Relaxed structures from a DFT study of these cases:
- an inhibitor layer of FC6H4NH2 (bound by FC6H4NH2 → C6H5NF* + ½ H2) on bare Cu(111)
- a full inhibitor layer of FC6H4NH2 (bound by FC6H4NH2 → C6H5NF* + ½ H2) on bare Cu(111)

They can include metastable forms and reference structures, such as a clean host or a free molecule. Learned potentials proposed many of the starting structures, and made any amorphous part.

A slab (C42Cu108F7H35N7), relaxed in r2SCAN+rVV10 with the first 54 atoms held:
199
Lattice="13.0813 0 0 -6.5407 11.3288 0 0 0 25" pbc="T T F"
Cu 2.907 0 6
Cu 7.267 0 6
Cu 11.628 0 6
Cu 0.727 1.259 6
Cu 5.087 1.259 6
Cu 9.448 1.259 6
Cu -1.454 2.518 6
Cu 2.907 2.518 6
Cu 7.267 2.518 6
Cu 0.727 3.776 6
Cu 5.087 3.776 6
Cu 9.448 3.776 6
Cu -1.454 5.035 6
Cu 2.907 5.035 6
Cu 7.267 5.035 6
Cu -3.634 6.294 6
Cu 0.727 6.294 6
Cu 5.087 6.294 6
Cu -1.454 7.553 6
Cu 2.907 7.553 6
Cu 7.267 7.553 6
Cu -3.634 8.811 6
Cu 0.727 8.811 6
Cu 5.087 8.811 6
Cu -5.814 10.07 6
Cu -1.453 10.07 6
Cu 2.907 10.07 6
Cu 1.454 0 8.056
Cu 5.814 0 8.056
Cu 10.174 0 8.056
Cu -0.727 1.259 8.056
Cu 3.634 1.259 8.056
Cu 7.994 1.259 8.056
Cu 1.454 2.518 8.056
Cu 5.814 2.518 8.056
Cu 10.174 2.518 8.056
Cu -0.727 3.776 8.056
Cu 3.634 3.776 8.056
Cu 7.994 3.776 8.056
Cu -2.907 5.035 8.056
Cu 1.454 5.035 8.056
Cu 5.814 5.035 8.056
Cu -0.727 6.294 8.056
Cu 3.634 6.294 8.056
Cu 7.994 6.294 8.056
Cu -2.907 7.553 8.056
Cu 1.454 7.553 8.056
Cu 5.814 7.553 8.056
Cu -5.087 8.811 8.056
Cu -0.727 8.811 8.056
Cu 3.634 8.811 8.056
Cu -2.907 10.07 8.056
Cu 1.454 10.07 8.056
Cu 5.814 10.07 8.056
Cu 0.017 7.534 10.04
Cu 8.714 0.031 10.146
Cu 2.169 1.218 10.072
Cu 6.537 1.243 10.09
Cu 10.919 1.227 10.145
Cu 4.382 2.535 10.098
Cu 8.705 2.491 10.115
Cu 10.885 3.737 10.094
Cu 2.165 3.768 10.087
Cu 0.005 5.008 10.098
Cu 4.33 5 10.136
Cu -2.216 6.268 10.077
Cu 2.194 6.26 10.09
Cu 6.523 6.253 10.089
Cu 8.711 7.536 10.088
Cu 4.37 7.577 10.104
Cu -2.193 8.794 10.059
Cu 2.174 8.807 10.057
Cu 6.531 8.828 10.139
Cu -4.35 10.028 10.133
Cu 0.011 10.093 10.114
Cu 4.352 10.063 10.092
Cu -2.216 11.309 10.101
Cu 6.531 11.296 10.111
Cu -0.027 2.532 10.153
Cu 6.548 3.742 10.172
Cu 8.678 5.052 10.166
Cu 2.91 2.455 12.009
Cu -1.357 7.524 11.989
Cu 2.842 10.042 12.05
Cu 0.708 1.245 12.058
Cu 5.033 1.224 12.05
Cu 9.397 3.783 12.068
Cu -1.454 5.011 12.054
Cu 0.711 6.311 12.09
Cu 5.019 6.319 12.061
Cu 7.224 7.517 12.057
Cu 2.859 7.555 12.075
Cu -3.564 8.671 12.146
Cu 0.714 8.79 12.102
Cu -1.463 10.025 12.081
Cu 9.538 1.249 12.203
Cu 7.264 2.395 12.195
Cu 0.74 3.734 12.226
Cu 2.842 5.066 12.242
Cu 9.424 6.23 12.248
Cu -5.698 10.029 12.197
Cu 5.117 11.196 12.181
Cu 11.62 2.528 12.278
Cu 5.049 3.764 12.259
Cu 7.185 5.039 12.297
Cu 5.052 8.768 12.261
Cu -3.619 11.306 12.252
Cu 0.656 11.268 12.283
N 1.879 4.154 13.817
N -3.18 7.46 13.772
N -4.578 10.552 13.847
N 7.303 1.192 13.862
N 10.618 1.805 13.876
N 6.1 4.373 13.884
H -2.172 7.422 13.934
N 5.186 9.974 13.862
H 4.593 1.496 14.034
H 2.655 3.53 14.048
H 4.422 6.532 14.006
H 2.472 9.768 14.035
H 0.507 1.509 14.15
H 9.263 4.168 14.078
H -4.055 9.725 14.125
H 11.12 0.972 14.179
H 8.268 1.137 14.183
H 6.646 3.58 14.217
H 6.156 9.99 14.172
H -0.659 4.957 14.272
H 7.273 7.435 14.401
C 6.503 1.215 15.022
C 5.116 1.389 14.989
C 10.198 2.465 15.046
C 9.486 3.667 15.026
C 5.545 4.98 15.027
C 4.691 6.085 14.968
C 3.004 9.808 14.991
C 4.399 9.897 15.023
C -4.933 11.199 15.044
C 0.841 1.037 15.078
C 1.302 4.515 15.05
C -3.749 7.504 15.054
C -0.034 4.911 15.164
C 7.949 7.492 15.256
H 3.425 7.458 16.037
H -1.838 7.611 16.038
C 4.364 1.489 16.148
H 3.298 1.667 16.111
C 4.121 6.635 16.105
H 1.167 9.641 16.106
C 2.246 9.721 16.15
H 3.078 4.043 16.162
C 9.048 4.276 16.192
C 2.047 4.371 16.23
H 8.483 5.196 16.162
C -2.913 7.568 16.181
H 8.178 0.987 16.347
C 7.105 1.107 16.285
C 0.492 1.636 16.279
C 10.468 1.902 16.304
H -0.098 2.541 16.3
C 5.825 4.457 16.301
H -3.872 9.791 16.273
C 5.014 9.904 16.288
C -4.511 10.663 16.272
H 11.004 0.963 16.355
H 6.478 3.598 16.386
C -0.608 5.139 16.407
H 6.094 9.974 16.35
H -1.659 5.371 16.501
C 7.423 7.522 16.538
H 6.355 7.511 16.697
C 4.438 6.095 17.339
C 5.001 1.375 17.371
C 9.345 3.688 17.409
C 2.893 9.741 17.373
C 0.897 1.053 17.466
C 6.366 1.173 17.458
C 10.065 2.511 17.484
C 1.494 4.616 17.476
C 0.166 4.997 17.544
C 5.288 5.011 17.455
C -3.429 7.569 17.469
C 4.272 9.825 17.458
C -4.87 11.236 17.482
C 8.278 7.548 17.625
H -2.78 7.59 18.336
H 6.846 1.09 18.425
H 10.296 2.07 18.446
H 2.072 4.493 18.383
H 5.523 4.602 18.43
F 3.888 6.63 18.446
H 4.756 9.821 18.427
H -4.536 10.816 18.422
F 4.273 1.491 18.5
F 8.915 4.281 18.539
F 2.162 9.673 18.5
F 0.537 1.63 18.629
F -0.403 5.208 18.745
F 7.752 7.569 18.862
